Relaxed point defects in HgCdTeSe (R3m)

Each is one defect in a periodic cell, named by the atoms that it adds and removes. Nearby atoms may have rearranged, and its site needn't be the most stable one. Unless it was free, the lattice is the bulk crystal's, which may come from another functional.

Cd in place of one Se atom (Cd13Hg12Se11Te12, charge +4), relaxed in r2SCAN:
48
Lattice="-9.0019 2.5986 -7.334 -2.2505 -9.0951 -7.334 -11.2523 1.2993 7.334" pbc="T T T"
Cd -11.185 -3.121 -11.027
Cd -11.288 -6.517 -8.786
Te -15.852 -3.824 -8.483
Te -6.662 -3.849 -8.451
Te -4.597 -7.675 -8.441
Te -8.964 -0.15 -8.442
Te -11.286 -3.777 -8.321
Hg -18.048 -5.245 -7.437
Hg -8.818 -5.109 -7.391
Hg -13.815 -5.105 -7.268
Hg -15.833 -1.339 -7.225
Hg -11.325 -0.924 -7.246
Se -17.908 -5.142 -4.773
Se -20.153 -1.249 -4.772
Se -13.436 -5.236 -4.678
Se -8.943 -5.168 -4.75
Se -4.498 -5.155 -4.734
Se -11.262 -1.394 -4.668
Se -6.712 -1.326 -4.743
Se -13.587 2.637 -4.671
Se -15.751 -1.299 -4.625
Cd -15.715 -6.434 -3.971
Cd -11.135 -6.432 -3.952
Cd -6.722 -6.442 -3.963
Cd -13.549 -2.675 -4.001
Cd -8.938 -2.607 -3.967
Cd -4.512 -2.607 -3.959
Cd -15.837 1.295 -4.001
Cd -17.995 -2.599 -3.917
Cd -6.044 0.959 -3.7
Cd -11.976 0.881 -3.63
Te -8.996 -2.725 -1.153
Te -11.224 -6.474 -1.121
Te -4.619 -2.658 -1.11
Te -13.449 -2.518 -1.146
Te -15.667 1.313 -1.146
Te -6.669 1.196 -0.994
Te -11.386 1.221 -0.936
Hg -11.326 -3.905 -0.1
Hg -15.644 -3.79 -0.06
Hg -17.869 0.042 -0.074
Hg -9.088 -0.323 0.068
Hg -4.197 -0.234 0.081
Hg -13.857 -0.195 0.281
Se -8.999 0.073 2.657
Se -13.478 0.012 2.823
Cd -11.176 -1.303 3.362
Hg -11.321 1.254 6.443

Cd in place of one Se atom (Cd13Hg12Se11Te12, charge -2), relaxed in r2SCAN:
48
Lattice="-9.0019 2.5986 -7.334 -2.2505 -9.0951 -7.334 -11.2523 1.2993 7.334" pbc="T T T"
Hg -10.268 -5.913 -13.178
Cd -11.325 -3.803 -11.618
Cd -11.473 -6.606 -10.722
Te -11.24 -3.855 -8.549
Te -15.72 -3.915 -8.409
Te -6.762 -3.911 -8.422
Te -4.101 -8.039 -8.207
Te -9.013 0.474 -8.209
Hg -4.603 -5.424 -7.512
Hg -6.996 -1.278 -7.525
Hg -11.106 -1.208 -7.524
Hg -18.002 -5.176 -7.351
Hg -13.429 -5.214 -7.402
Hg -9.055 -5.233 -7.411
Se -4.627 -5.152 -4.76
Se -6.781 -1.428 -4.768
Se -13.479 -5.212 -4.674
Se -9 -5.2 -4.713
Se -11.319 -1.364 -4.728
Se -13.585 2.568 -4.72
Se -17.834 -5.217 -4.633
Se -15.752 -1.302 -4.638
Se -20.176 -1.134 -4.639
Cd -6.735 1.192 -4.282
Cd -11.225 -6.482 -3.936
Cd -6.765 -6.546 -3.935
Cd -4.609 -2.654 -3.864
Cd -18.026 -2.613 -3.939
Cd -13.514 -2.641 -3.877
Cd -9.049 -2.591 -3.937
Cd -15.794 1.308 -3.88
Cd -15.677 -6.512 -3.698
Cd -11.543 1.122 -3.715
Te -6.703 1.283 -1.214
Te -11.271 -6.522 -1.08
Te -9.004 -2.566 -1.077
Te -13.545 -2.639 -1.014
Te -4.539 -2.617 -1.024
Te -15.805 1.279 -1.017
Te -11.463 1.174 -0.781
Hg -4.349 0.081 -0.179
Hg -8.976 0.067 -0.071
Hg -11.236 -3.925 -0.027
Hg -6.801 -3.925 0.001
Hg -13.735 -0.137 0.235
Se -9 0.027 2.658
Se -13.569 -0.036 2.877
Cd -11.228 -1.218 3.632

Cd in place of one Se atom (Cd13Hg12Se11Te12, charge -4), relaxed in r2SCAN:
48
Lattice="-9.0019 2.5986 -7.334 -2.2505 -9.0951 -7.334 -11.2523 1.2993 7.334" pbc="T T T"
Hg -11.305 -6.509 -13.197
Cd -11.089 -4.038 -11.729
Cd -11.25 -6.48 -10.27
Te -11.251 -3.714 -8.454
Te -15.742 -3.903 -8.39
Te -6.771 -3.91 -8.405
Te -4.2 -7.988 -8.304
Te -9.007 0.366 -8.301
Hg -9.13 -5.274 -7.481
Hg -18.119 -5.135 -7.5
Hg -4.581 -5.384 -7.424
Hg -13.398 -5.225 -7.409
Hg -6.941 -1.272 -7.436
Hg -11.08 -1.21 -7.236
Se -17.837 -5.153 -4.751
Se -13.493 -5.261 -4.688
Se -8.994 -5.196 -4.72
Se -4.491 -5.238 -4.692
Se -15.732 -1.287 -4.66
Se -6.785 -1.269 -4.701
Se -20.114 -1.162 -4.744
Se -11.319 -1.402 -4.534
Se -13.608 2.581 -4.517
Cd -6.816 1.503 -4.364
Cd -11.129 1.349 -4.331
Cd -6.741 -6.487 -3.929
Cd -13.546 -2.698 -3.859
Cd -4.654 -2.683 -3.913
Cd -17.99 -2.598 -3.94
Cd -8.983 -2.6 -3.933
Cd -15.861 1.315 -3.864
Cd -15.756 -6.51 -3.766
Cd -11.201 -6.463 -3.812
Te -9.007 -2.578 -1.059
Te -11.351 1.245 -1.07
Te -6.58 1.2 -1.111
Te -11.509 -6.649 -1.016
Te -13.553 -2.597 -1
Te -4.462 -2.581 -1.037
Te -15.764 1.248 -1.002
Hg -11.25 -4.035 -0.157
Hg -8.975 0.113 -0.083
Hg -6.721 -3.873 -0.048
Hg -4.337 0.088 0.119
Hg -13.483 -0.001 0.197
Se -9.05 0.048 2.642
Se -13.588 -0.049 2.851
Cd -11.259 -1.278 3.571

Cd in place of one Se atom (Cd13Hg12Se11Te12, charge -1, atomic moments summing to 0.5 μB), relaxed in r2SCAN:
48
Lattice="-9.0019 2.5986 -7.334 -2.2505 -9.0951 -7.334 -11.2523 1.2993 7.334" pbc="T T T"
Hg -10.248 -6.409 -13.166
Cd -11.262 -3.792 -11.507
Cd -11.574 -6.439 -10.557
Te -15.748 -3.931 -8.427
Te -6.767 -3.92 -8.415
Te -11.259 -3.738 -8.45
Te -4.122 -8.058 -8.197
Te -8.99 0.457 -8.243
Hg -18.065 -5.157 -7.411
Hg -13.443 -5.159 -7.375
Hg -9.084 -5.154 -7.385
Hg -11.121 -1.094 -7.432
Hg -15.798 -1.358 -7.333
Se -4.568 -5.203 -4.788
Se -6.746 -1.44 -4.775
Se -17.774 -5.217 -4.668
Se -13.458 -5.193 -4.665
Se -9.004 -5.198 -4.693
Se -11.293 -1.308 -4.682
Se -20.189 -1.204 -4.673
Se -15.759 -1.299 -4.649
Cd -6.483 1.11 -4.118
Cd -11.226 -6.479 -3.878
Cd -6.749 -6.53 -3.95
Cd -4.553 -2.694 -3.899
Cd -18.012 -2.633 -3.925
Cd -13.512 -2.614 -3.887
Cd -9.026 -2.587 -3.932
Cd -15.785 1.312 -3.905
Cd -11.633 1.175 -3.761
Cd -15.627 -6.52 -3.698
Te -6.829 1.351 -1.223
Te -8.999 -2.59 -1.078
Te -4.559 -2.625 -1.056
Te -11.38 -6.527 -1.021
Te -13.548 -2.604 -1.032
Te -15.797 1.292 -1.045
Te -11.428 1.238 -0.852
Hg -4.411 0.095 -0.322
Hg -15.838 -4.124 -0.22
Hg -18.221 0.019 -0.207
Hg -11.255 -3.92 -0.08
Hg -9.039 -0.008 -0.021
Hg -13.71 -0.097 0.191
Se -4.615 0.009 2.515
Se -9.014 0.026 2.673
Se -13.542 -0.03 2.834
Cd -11.243 -1.265 3.602

Cd in place of one Te atom (Cd13Hg12Se12Te11, charge +2), relaxed in r2SCAN:
48
Lattice="-9.0019 2.5986 -7.334 -2.2505 -9.0951 -7.334 -11.2523 1.2993 7.334" pbc="T T T"
Se -11.224 -6.482 -11.934
Cd -11.293 -3.874 -11.215
Te -4.468 -7.734 -8.423
Te -11.297 -3.864 -8.371
Te -6.787 -3.931 -8.382
Te -15.83 -3.792 -8.41
Te -8.928 -0.021 -8.368
Hg -13.608 -5.173 -7.433
Hg -9.084 -5.229 -7.403
Hg -17.776 -5.344 -7.254
Hg -6.703 -1.381 -7.272
Hg -11.241 -1.302 -7.29
Hg -4.587 -5.189 -7.246
Hg -15.616 -1.253 -7.181
Hg -9.319 2.453 -7.177
Se -13.521 -5.199 -4.698
Se -9.03 -5.218 -4.691
Se -13.479 2.593 -4.662
Se -18.034 -5.198 -4.642
Se -4.537 -5.206 -4.605
Se -20.248 -1.309 -4.565
Se -15.709 -1.302 -4.557
Se -11.223 -1.277 -4.625
Se -6.761 -1.333 -4.618
Cd -11.282 -6.51 -4.204
Cd -15.755 -6.517 -3.948
Cd -6.801 -6.527 -3.942
Cd -17.964 -2.603 -3.892
Cd -13.433 -2.624 -3.918
Cd -9.026 -2.636 -3.934
Cd -4.509 -2.61 -3.898
Cd -6.75 1.246 -3.88
Cd -15.735 1.331 -3.931
Cd -11.254 1.31 -3.855
Cd -11.279 -7.626 -1.467
Te -8.933 -2.78 -1.067
Te -13.558 -2.669 -1.063
Te -15.732 1.224 -1.065
Te -4.444 -2.593 -1.044
Te -11.223 1.295 -1.023
Te -6.719 1.264 -1.043
Hg -8.981 -0.134 -0.168
Hg -13.436 -0.061 -0.002
Hg -4.459 -0.006 -0.01
Hg -11.269 -3.405 0.217
Se -9.004 -0.04 2.606
Se -13.516 -0.013 2.679
Cd -11.27 -1.265 3.446

Cd in place of one Te atom (Cd13Hg12Se12Te11, charge +4), relaxed in r2SCAN:
48
Lattice="-9.0019 2.5986 -7.334 -2.2505 -9.0951 -7.334 -11.2523 1.2993 7.334" pbc="T T T"
Se -11.233 -6.465 -11.865
Cd -11.305 -3.843 -11.266
Te -4.416 -7.644 -8.399
Te -11.241 -3.857 -8.411
Te -6.759 -3.902 -8.436
Te -15.864 -3.677 -8.406
Te -9.068 -0.049 -8.296
Hg -9.028 -5.147 -7.356
Hg -13.61 -4.962 -7.418
Hg -4.629 -5.136 -7.168
Hg -6.741 -1.485 -7.161
Hg -17.476 -5.422 -7.088
Hg -11.592 -1.481 -7.099
Hg -15.536 -1.146 -7.147
Hg -9.515 2.391 -7.04
Se -9.022 -5.186 -4.676
Se -13.538 -5.105 -4.701
Se -13.434 2.67 -4.691
Cd -11.307 -6.445 -4.592
Se -17.997 -5.157 -4.572
Se -4.552 -5.167 -4.56
Se -20.258 -1.292 -4.588
Se -6.787 -1.269 -4.565
Se -15.696 -1.257 -4.542
Se -11.224 -1.22 -4.535
Cd -17.96 -2.543 -3.951
Cd -15.591 1.346 -4.014
Cd -6.801 -6.492 -3.914
Cd -15.717 -6.448 -3.893
Cd -13.43 -2.557 -3.854
Cd -9.034 -2.622 -3.926
Cd -4.561 -2.592 -3.902
Cd -6.731 1.312 -3.87
Cd -11.276 1.374 -3.797
Cd -18.007 2.334 -2.044
Te -8.899 -2.784 -1.063
Te -4.423 -2.485 -1.056
Te -13.58 -2.664 -1.02
Te -15.662 1.255 -1.026
Te -11.271 1.45 -0.967
Te -6.685 1.351 -1.034
Hg -9.004 -0.079 -0.646
Hg -4.408 0.1 -0.036
Hg -13.172 -0.197 0.132
Hg -11.243 -3.374 0.194
Se -9.039 0.001 2.673
Se -13.591 0.067 2.721
Cd -11.47 -1.319 3.444

Cd in place of one Te atom (Cd13Hg12Se12Te11, charge -2), relaxed in r2SCAN:
48
Lattice="-9.0019 2.5986 -7.334 -2.2505 -9.0951 -7.334 -11.2523 1.2993 7.334" pbc="T T T"
Se -11.206 -6.467 -11.549
Cd -11.267 -3.766 -11.09
Te -16.187 -4.02 -8.425
Te -6.816 -3.938 -8.417
Te -11.388 -3.704 -8.265
Te -3.992 -7.983 -8.208
Te -8.904 0.533 -8.223
Hg -9.192 -5.302 -7.647
Hg -13.805 -5.043 -7.484
Hg -11.062 -1.025 -7.426
Hg -18.698 -5.584 -7.147
Hg -21.279 -4.508 -6.514
Se -8.923 -5.146 -4.929
Se -13.542 -5.159 -4.788
Se -15.764 -1.302 -4.78
Se -4.512 -5.204 -4.726
Se -11.238 -1.27 -4.692
Se -6.762 -1.301 -4.728
Se -13.472 2.605 -4.691
Se -17.902 -5.258 -4.478
Se -20.256 -1.202 -4.529
Cd -11.202 -6.461 -4.215
Cd -13.511 -2.589 -3.953
Cd -15.745 1.293 -3.951
Cd -6.788 -6.465 -3.92
Cd -17.999 -2.591 -3.925
Cd -8.995 -2.635 -3.921
Cd -4.537 -2.619 -3.938
Cd -11.308 1.271 -3.835
Cd -15.651 -6.504 -3.694
Cd -6.65 1.218 -3.743
Cd -10.996 -6.423 -1.584
Te -9.325 -2.913 -1.096
Te -4.548 -2.621 -1.067
Te -13.629 -2.447 -1.099
Te -15.677 1.119 -1.093
Te -11.119 1.37 -0.999
Te -6.661 1.09 -0.92
Hg -15.838 -4.052 -0.191
Hg -6.886 -3.975 -0.178
Hg -18.171 0.003 -0.194
Hg -9.018 -0.352 -0.131
Hg -4.178 0.039 -0.095
Hg -11.933 -4.354 0.097
Hg -13.342 0.088 0.091
Se -8.99 -0.056 2.553
Se -13.48 0.003 2.763
Cd -11.202 -1.249 3.627

Cd in place of one Te atom (Cd13Hg12Se12Te11, charge -4), relaxed in r2SCAN:
48
Lattice="-9.0019 2.5986 -7.334 -2.2505 -9.0951 -7.334 -11.2523 1.2993 7.334" pbc="T T T"
Se -11.257 -6.525 -11.56
Cd -11.22 -3.85 -11.103
Cd -19.234 -4.964 -8.737
Te -15.969 -4.071 -8.455
Te -11.317 -3.918 -8.253
Te -6.621 -3.85 -8.275
Te -4.119 -8.093 -8.214
Te -9.107 0.344 -8.249
Hg -13.691 -5.282 -7.443
Hg -8.964 -5.172 -7.437
Hg -11.21 -1.253 -7.419
Hg -21.355 -4.894 -6.784
Hg -18.888 -2.9 -6.701
Se -13.513 -5.267 -4.73
Se -8.906 -5.157 -4.732
Se -4.441 -5.205 -4.714
Se -15.753 -1.356 -4.716
Se -11.286 -1.322 -4.661
Se -6.704 -1.253 -4.729
Se -13.514 2.549 -4.672
Se -17.909 -5.27 -4.522
Se -20.259 -1.259 -4.431
Cd -11.147 -6.579 -3.939
Cd -6.661 -6.504 -3.918
Cd -4.487 -2.605 -3.897
Cd -8.938 -2.535 -3.915
Cd -15.808 1.219 -3.878
Cd -18.006 -2.672 -3.785
Cd -13.547 -2.681 -3.827
Cd -11.311 1.244 -3.768
Cd -6.634 1.302 -3.772
Cd -15.745 -6.547 -3.705
Hg -12.009 -5.337 -1.547
Te -9.271 -2.679 -1.134
Te -13.246 -2.854 -0.985
Te -4.617 -2.69 -1.027
Te -15.825 1.611 -1.048
Te -11.455 1.151 -0.941
Te -6.682 1.242 -0.922
Hg -15.652 -4.11 -0.218
Hg -7.005 -4.024 -0.228
Hg -9.071 -0.096 -0.176
Hg -18.11 0.159 -0.235
Hg -14.002 -0.318 -0.115
Hg -4.317 -0.035 -0.095
Se -9.041 -0.094 2.562
Se -13.51 -0.007 2.713
Cd -11.305 -1.302 3.578

Cd in place of one Te atom (Cd13Hg12Se12Te11, charge -1, atomic moments summing to 0.6 μB), loosely relaxed in r2SCAN:
48
Lattice="-9.0019 2.5986 -7.334 -2.2505 -9.0951 -7.334 -11.2523 1.2993 7.334" pbc="T T T"
Se -11.171 -6.447 -11.851
Cd -11.258 -3.843 -11.114
Te -16.123 -4.03 -8.382
Te -6.889 -3.985 -8.387
Te -11.403 -3.725 -8.268
Te -4.069 -7.955 -8.245
Te -8.915 0.468 -8.222
Hg -9.26 -5.356 -7.611
Hg -4.617 -5.336 -7.52
Hg -6.942 -1.35 -7.516
Hg -13.732 -5.099 -7.372
Hg -11.072 -1.048 -7.386
Hg -18.825 -5.684 -7.281
Hg -21.409 -4.521 -7.039
Se -8.946 -5.172 -4.809
Se -15.787 -1.323 -4.774
Se -4.493 -5.21 -4.719
Se -11.234 -1.27 -4.664
Se -6.759 -1.292 -4.712
Se -13.468 2.593 -4.667
Se -17.967 -5.243 -4.567
Se -13.533 -5.176 -4.641
Se -20.271 -1.231 -4.55
Cd -11.243 -6.496 -4.166
Cd -6.723 -6.487 -3.887
Cd -18.034 -2.615 -3.916
Cd -8.978 -2.589 -3.888
Cd -4.544 -2.627 -3.946
Cd -13.525 -2.543 -3.917
Cd -15.716 1.248 -3.913
Cd -11.22 1.317 -3.925
Cd -6.713 1.266 -3.781
Cd -15.769 -6.487 -3.714
Cd -10.31 -5.978 -1.498
Te -4.518 -2.612 -1.068
Te -13.686 -2.384 -1.077
Te -15.667 1.013 -1.073
Te -9.289 -2.892 -1.047
Te -11.115 1.368 -1.038
Te -6.688 1.063 -0.938
Hg -6.814 -3.96 -0.181
Hg -4.201 0.033 -0.058
Hg -9.045 -0.282 -0.043
Hg -12.063 -4.353 0.062
Hg -13.301 0.117 0.164
Se -8.997 -0.043 2.686
Se -13.49 0.006 2.804
Cd -11.248 -1.304 3.645

Cd in place of one Te atom (Cd13Hg12Se12Te11, charge -3, atomic moments summing to 0.6 μB), relaxed in r2SCAN:
48
Lattice="-9.0019 2.5986 -7.334 -2.2505 -9.0951 -7.334 -11.2523 1.2993 7.334" pbc="T T T"
Se -11.176 -6.505 -11.737
Cd -11.229 -3.861 -11.122
Cd -19.067 -4.876 -8.689
Te -16.111 -3.983 -8.438
Te -11.424 -3.925 -8.28
Te -6.7 -3.917 -8.256
Te -9.061 0.228 -8.254
Te -4.06 -8.039 -8.22
Hg -9.096 -5.243 -7.484
Hg -13.845 -5.274 -7.42
Hg -11.219 -1.299 -7.36
Hg -21.347 -5.147 -6.971
Hg -19.303 -2.843 -6.566
Se -8.94 -5.18 -4.772
Se -13.528 -5.237 -4.747
Se -4.461 -5.22 -4.702
Se -15.761 -1.341 -4.716
Se -6.721 -1.289 -4.696
Se -13.476 2.567 -4.661
Se -17.91 -5.254 -4.593
Se -11.252 -1.32 -4.641
Se -20.23 -1.251 -4.342
Cd -11.153 -6.586 -3.954
Cd -6.702 -6.493 -3.916
Cd -8.942 -2.599 -3.876
Cd -4.499 -2.63 -3.893
Cd -15.753 1.224 -3.853
Cd -17.952 -2.697 -3.754
Cd -13.542 -2.639 -3.85
Cd -11.231 1.28 -3.85
Cd -6.599 1.283 -3.777
Cd -15.75 -6.512 -3.71
Hg -12.007 -5.276 -1.632
Te -9.31 -2.769 -1.07
Te -13.295 -2.775 -1.001
Te -4.572 -2.66 -1.02
Te -11.355 1.203 -1.014
Te -15.795 1.56 -1.028
Te -6.671 1.168 -0.934
Hg -15.673 -4.059 -0.189
Hg -6.949 -3.923 -0.175
Hg -18.039 0.08 -0.178
Hg -13.813 -0.19 -0.06
Hg -9.071 -0.169 -0.146
Hg -4.255 0.007 -0.064
Se -9.001 -0.083 2.582
Se -13.519 -0.002 2.721
Cd -11.275 -1.245 3.547

One interstitial Cd atom (Cd25Hg24Se24Te24, charge +2), relaxed in r2SCAN:
97
Lattice="13.5028 7.7958 0 13.5028 -7.7958 0 -4.5009 5.1972 -14.6679" pbc="T T T"
Hg 11.279 1.32 -14.655
Hg 9.097 -2.542 -14.635
Hg 2.227 1.32 -14.635
Hg 0.032 5.228 -14.648
Hg 4.527 5.204 -14.626
Hg 9 5.184 -14.624
Hg 13.515 5.23 -14.619
Hg 17.909 5.25 -14.62
Hg 6.739 8.996 -14.621
Hg 15.436 1.125 -14.499
Hg 6.724 1.648 -14.52
Hg 11.531 8.92 -14.519
Se 9.013 -2.591 -11.978
Se 2.258 1.32 -11.977
Se 11.279 1.307 -11.987
Se 0.022 5.22 -11.982
Se 4.522 5.202 -11.971
Se 9.022 5.204 -11.962
Se 13.503 5.223 -11.959
Se 18.019 5.209 -11.971
Se 6.757 9.113 -11.973
Se 6.765 1.307 -11.918
Se 15.771 1.316 -11.913
Se 11.261 9.098 -11.91
Cd 4.489 0.012 -11.215
Cd 9.045 0.009 -11.224
Cd 13.505 0.006 -11.189
Cd -2.224 3.931 -11.24
Cd 2.263 3.917 -11.223
Cd 6.772 3.925 -11.204
Cd 11.268 3.891 -11.214
Cd 15.755 3.942 -11.231
Cd 20.27 3.914 -11.211
Cd 4.531 7.788 -11.21
Cd 8.988 7.796 -11.208
Cd 13.54 7.812 -11.183
Te 11.262 -3.874 -8.396
Te 4.51 0.015 -8.377
Te 9.006 -0.011 -8.383
Te 13.51 -0.005 -8.36
Te 17.999 0.008 -8.374
Te 11.263 3.809 -8.37
Te 2.267 3.912 -8.385
Te 6.754 3.907 -8.371
Te 15.775 3.9 -8.39
Te 20.246 3.916 -8.375
Te 13.58 7.845 -8.351
Te 8.93 7.859 -8.366
Hg 11.251 6.496 -7.834
Hg 6.752 -1.283 -7.332
Hg 11.254 -1.285 -7.334
Hg 15.763 -1.298 -7.332
Hg 4.504 2.611 -7.343
Hg 8.963 2.574 -7.339
Hg 13.57 2.587 -7.332
Hg 18.015 2.599 -7.334
Hg 0.004 2.67 -7.338
Hg 22.519 2.681 -7.332
Hg 6.717 6.483 -7.328
Hg 15.806 6.471 -7.331
Se 13.532 -5.166 -4.661
Se 11.259 -1.294 -4.654
Se 20.236 -1.283 -4.65
Se 4.513 2.61 -4.659
Se 9.006 2.573 -4.659
Se 13.519 2.577 -4.654
Se 18.011 2.604 -4.654
Se 22.49 2.626 -4.656
Se 15.79 6.51 -4.655
Se 6.757 -1.287 -4.648
Se 15.764 -1.294 -4.646
Se 11.255 6.5 -4.649
Cd 24.764 1.408 -3.956
Cd 8.914 5.144 -3.953
Cd 13.596 5.155 -3.955
Cd 9.011 -2.571 -3.92
Cd 13.509 -2.571 -3.91
Cd 18.003 -2.602 -3.914
Cd 2.269 1.315 -3.92
Cd 6.744 1.308 -3.917
Cd 11.263 1.293 -3.915
Cd 15.778 1.299 -3.909
Cd 20.252 1.313 -3.911
Cd 18.026 5.192 -3.911
Cd 11.232 6.492 -1.939
Te 8.952 -2.575 -1.065
Te 13.529 -2.596 -1.052
Te 18.004 -2.545 -1.056
Te 2.299 1.331 -1.067
Te 6.793 1.287 -1.061
Te 11.265 1.264 -1.064
Te 15.744 1.26 -1.052
Te 20.223 1.336 -1.062
Te 18.01 5.233 -1.053
Te 24.754 1.416 -1.02
Te 8.891 5.14 -1.016
Te 13.598 5.141 -1.017

Te in place of one Hg atom (Cd24Hg23Se24Te25, charge +2), relaxed in r2SCAN:
96
Lattice="13.5028 7.7958 0 13.5028 -7.7958 0 -4.5009 5.1972 -14.6679" pbc="T T T"
Hg 4.523 5.208 -14.658
Hg 13.519 5.204 -14.663
Hg 2.235 1.304 -14.628
Hg 15.726 1.301 -14.619
Hg 6.761 1.401 -14.584
Hg 11.227 1.434 -14.569
Hg 0.116 5.118 -14.574
Hg 8.991 5.197 -14.619
Hg 11.325 9.054 -14.602
Hg 17.896 5.092 -14.53
Hg 6.585 9.062 -14.525
Se 2.234 1.31 -11.967
Se 15.76 1.305 -11.963
Se 4.499 5.203 -11.986
Se 9.003 5.186 -11.96
Se 13.501 5.197 -11.989
Se 11.242 9.101 -11.951
Se 6.746 1.304 -11.938
Se 11.251 1.29 -11.934
Se -0.012 5.201 -11.937
Se 17.996 5.203 -11.904
Se 6.756 9.1 -11.905
Se 8.985 -2.589 -11.717
Cd 4.479 0.028 -11.203
Cd 13.52 0.011 -11.198
Cd 2.263 3.904 -11.212
Cd 6.741 3.918 -11.208
Cd 11.262 3.909 -11.21
Cd 15.724 3.894 -11.199
Cd 4.486 7.783 -11.196
Cd 9.012 7.772 -11.196
Cd 13.502 7.786 -11.219
Cd 8.992 0.05 -11.12
Cd -2.228 3.879 -11.128
Cd 20.216 3.886 -11.105
Te 4.511 0.015 -8.366
Te 13.501 -0.002 -8.362
Te 17.996 -0.003 -8.363
Te 2.258 3.909 -8.374
Te 6.761 3.917 -8.37
Te 11.248 3.891 -8.371
Te 15.751 3.871 -8.365
Te 8.983 7.805 -8.36
Te 13.495 7.797 -8.381
Te 11.248 -3.883 -8.306
Te 8.995 0.021 -8.3
Te 20.229 3.894 -8.285
Hg 0.015 2.601 -7.371
Hg 4.517 2.622 -7.357
Hg 11.24 6.496 -7.385
Hg 15.76 6.484 -7.421
Hg 6.742 -1.287 -7.305
Hg 11.257 -1.273 -7.302
Hg 15.751 -1.295 -7.33
Hg 8.997 2.631 -7.305
Hg 13.494 2.595 -7.339
Hg 17.982 2.573 -7.292
Hg 22.5 2.596 -7.31
Hg 6.738 6.504 -7.323
Se 13.504 -5.176 -4.662
Se 4.51 2.611 -4.658
Se 11.237 6.491 -4.677
Se 15.779 6.487 -4.705
Se 6.762 -1.295 -4.617
Se 11.253 -1.278 -4.616
Se 15.755 -1.283 -4.642
Se 20.242 -1.299 -4.637
Se 8.991 2.607 -4.62
Se 13.504 2.6 -4.643
Se 18.01 2.587 -4.61
Se 22.511 2.599 -4.614
Cd 2.251 1.293 -4.089
Cd 13.515 5.218 -4.069
Cd 24.774 1.291 -4.027
Cd 9.015 -2.589 -3.879
Cd 13.508 -2.569 -3.919
Cd 17.991 -2.59 -3.899
Cd 6.745 1.302 -3.885
Cd 11.243 1.323 -3.888
Cd 15.756 1.307 -3.883
Cd 20.261 1.288 -3.884
Cd 8.983 5.201 -3.924
Cd 18.024 5.19 -3.923
Te 13.492 -2.586 -1.055
Te 24.702 1.302 -1.082
Te 2.341 1.351 -1.146
Te 13.466 5.139 -1.124
Te 8.965 5.187 -1.059
Te 17.997 5.189 -1.059
Te 8.993 -2.608 -1.022
Te 17.993 -2.606 -1.041
Te 6.751 1.309 -1.028
Te 11.273 1.336 -1.027
Te 15.741 1.291 -1.025
Te 20.286 1.307 -1.026
Te 0.053 0.008 -0.069

Hg in place of one Te atom (Cd24Hg25Se24Te23, charge +2), relaxed in r2SCAN:
96
Lattice="13.5028 7.7958 0 13.5028 -7.7958 0 -4.5009 5.1972 -14.6679" pbc="T T T"
Hg 15.717 1.282 -14.666
Hg 13.578 5.237 -14.666
Hg 11.29 9.129 -14.665
Hg 18.02 5.078 -14.57
Hg -0.075 5.255 -14.589
Hg 7.104 1.087 -14.514
Hg 9.134 5.27 -14.528
Hg 4.495 5.576 -14.508
Hg 15.419 8.905 -14.511
Se 8.986 -2.597 -12.006
Se 11.237 1.299 -12.011
Se 15.756 1.274 -11.995
Se 13.524 5.202 -11.995
Se 6.754 9.072 -12.007
Se 11.269 9.1 -11.992
Se 2.275 1.306 -11.939
Se 6.734 1.296 -11.939
Se -0.028 5.202 -11.949
Se 4.5 5.166 -11.933
Se 9.028 5.206 -11.904
Se 18.009 5.161 -11.936
Cd 4.505 -0.057 -11.2
Cd 9.026 -0.021 -11.199
Cd 13.487 0.025 -11.235
Cd -2.286 3.893 -11.224
Cd 2.206 3.921 -11.206
Cd 6.786 3.906 -11.196
Cd 11.299 3.878 -11.217
Cd 15.739 3.865 -11.223
Cd 20.281 3.862 -11.231
Cd 4.51 7.813 -11.199
Cd 9.015 7.838 -11.21
Cd 13.491 7.783 -11.202
Te 11.245 -3.925 -8.38
Te 4.466 0 -8.365
Te 8.979 0 -8.368
Te 13.496 -0.001 -8.383
Te 17.995 -0.014 -8.367
Te 2.254 3.89 -8.373
Te 6.74 3.884 -8.366
Te 11.262 3.894 -8.375
Te 15.736 3.879 -8.38
Te 20.246 3.873 -8.385
Te 8.996 7.766 -8.368
Te 13.498 7.783 -8.371
Hg 6.715 -1.317 -7.401
Hg 11.248 -1.315 -7.403
Hg 0.007 2.59 -7.355
Hg 9.009 2.613 -7.359
Hg 17.991 2.596 -7.351
Hg 22.496 2.569 -7.381
Hg 15.737 -1.307 -7.332
Hg 4.496 2.595 -7.317
Hg 13.497 2.589 -7.312
Hg 6.74 6.481 -7.328
Hg 11.252 6.484 -7.328
Hg 15.734 6.463 -7.329
Se 13.527 -5.226 -4.66
Se 6.734 -1.305 -4.664
Se 11.252 -1.308 -4.667
Se 8.998 2.623 -4.662
Se 17.972 2.571 -4.657
Se 22.499 2.583 -4.651
Se 15.74 -1.329 -4.643
Se 20.246 -1.295 -4.641
Se 4.516 2.584 -4.635
Se 13.481 2.589 -4.63
Se 11.256 6.503 -4.641
Se 15.758 6.47 -4.642
Cd 8.993 -2.605 -4.29
Cd 13.499 -2.646 -3.929
Cd 18.003 -2.609 -3.89
Cd 2.277 1.269 -3.889
Cd 6.781 1.31 -3.929
Cd 11.216 1.308 -3.932
Cd 15.719 1.268 -3.897
Cd 20.218 1.302 -3.93
Cd 24.784 1.304 -3.928
Cd 9.002 5.226 -3.895
Cd 13.499 5.193 -3.884
Cd 17.994 5.151 -3.929
Hg 8.978 -2.596 -1.093
Te 13.458 -2.497 -1.065
Te 6.707 1.25 -1.064
Te 11.317 1.183 -1.066
Te 20.363 1.294 -1.065
Te 24.681 1.271 -1.066
Te 18.032 5.268 -1.065
Te 17.995 -2.578 -1.031
Te 2.208 1.313 -1.04
Te 15.813 1.325 -1.044
Te 8.995 5.143 -1.043
Te 13.491 5.161 -1.028
Hg 15.71 -3.861 -0.032
Hg 11.24 3.807 -0.025
Hg 13.467 7.769 -0.023
